Relaxed crystal structures

CdZn4Te5 (I-4), relaxed in r2SCANh:
{"group": "I-4", "cell": {"a": 9.79, "c": 6.201}, "sites": [["Cd", "2a", 0, 0, 0], ["Zn", "8g", 0.4004, 0.1965, 0.0004], ["Te", "8g", 0.2084, 0.1053, 0.2648], ["Te", "2c", 0, 0.5, 0.25]]}
